Relaxed crystal structures

Ir2SnSb (P-6m2), relaxed in r2SCAN:
{"group": "P-6m2", "cell": {"a": 4.012, "c": 5.578}, "sites": [["Ir", "2g", 0, 0, 0.2516], ["Sn", "1c", "1/3", "2/3", 0], ["Sb", "1f", "2/3", "1/3", 0.5]]}

Ir2SnTe (Pmmn), relaxed in r2SCAN:
{"group": "Pmmn", "origin": 2, "cell": {"a": 4.048, "b": 5.562, "c": 7.018}, "sites": [["Ir", "4e", 0.25, 0.0038, 0.7563], ["Te", "2a", 0.25, 0.25, 0.0913], ["Sn", "2b", 0.25, 0.75, 0.424]]}

Ir4SnSb3 (Pmmn), relaxed in r2SCAN:
{"group": "Pmmn", "origin": 2, "cell": {"a": 4.025, "b": 5.562, "c": 13.924}, "sites": [["Ir", "4e", 0.25, -0.0008, 0.3713], ["Ir", "4e", 0.25, -0.0008, 0.8751], ["Sb", "2a", 0.25, 0.25, 0.0418], ["Sn", "2a", 0.25, 0.25, 0.5398], ["Sb", "2b", 0.25, 0.75, 0.2076], ["Sb", "2b", 0.25, 0.75, 0.7065]]}

Ir2GeSb (P21/m), relaxed in r2SCAN:
{"group": "P2_1/m", "cell": {"a": 5.638, "b": 3.832, "c": 6.422, "beta": 89.74}, "sites": [["Ir", "2e", -0.0062, 0.25, 0.2259], ["Ir", "2e", 0.5001, 0.25, 0.3089], ["Ge", "2e", 0.193, 0.25, 0.583], ["Sb", "2e", 0.702, 0.25, 0.9082]]}

Ir4GeSb3 (P21/m), relaxed in r2SCAN:
{"group": "P2_1/m", "cell": {"a": 5.568, "b": 3.953, "c": 13.468, "beta": 90.14}, "sites": [["Ir", "2e", 0.0048, 0.25, 0.1248], ["Ir", "2e", 0.5018, 0.25, 0.1363], ["Ir", "2e", 0.0004, 0.25, 0.5942], ["Ir", "2e", 0.4975, 0.25, 0.6224], ["Sb", "2e", 0.2218, 0.25, 0.3045], ["Ge", "2e", 0.7107, 0.25, 0.4554], ["Sb", "2e", 0.2286, 0.25, 0.7829], ["Sb", "2e", 0.734, 0.25, 0.959]]}

Ir4SnSb3 (Pmm2), relaxed in r2SCAN:
{"group": "Pmm2", "cell": {"a": 4.021, "b": 5.563, "c": 6.966}, "sites": [["Ir", "2g", 0, 0.2514, 0], ["Ir", "2h", 0.5, 0.2501, 0.4926], ["Sn", "1a", 0, 0, 0.6645], ["Sb", "1b", 0, 0.5, 0.3327], ["Sb", "1c", 0.5, 0, 0.1617], ["Sb", "1d", 0.5, 0.5, 0.8271]]}

Ir4SnSb3 (R3), relaxed in r2SCAN:
{"group": "R3", "cell": {"a": 7.763, "c": 8.59}, "sites": [["Ir", "3a", 0, 0, 0.145], ["Ir", "9b", 0.4687, 0.4446, 0.2181], ["Sn", "3a", 0, 0, 0.6864], ["Sb", "9b", 0.9033, 0.1911, 0.3669]]}
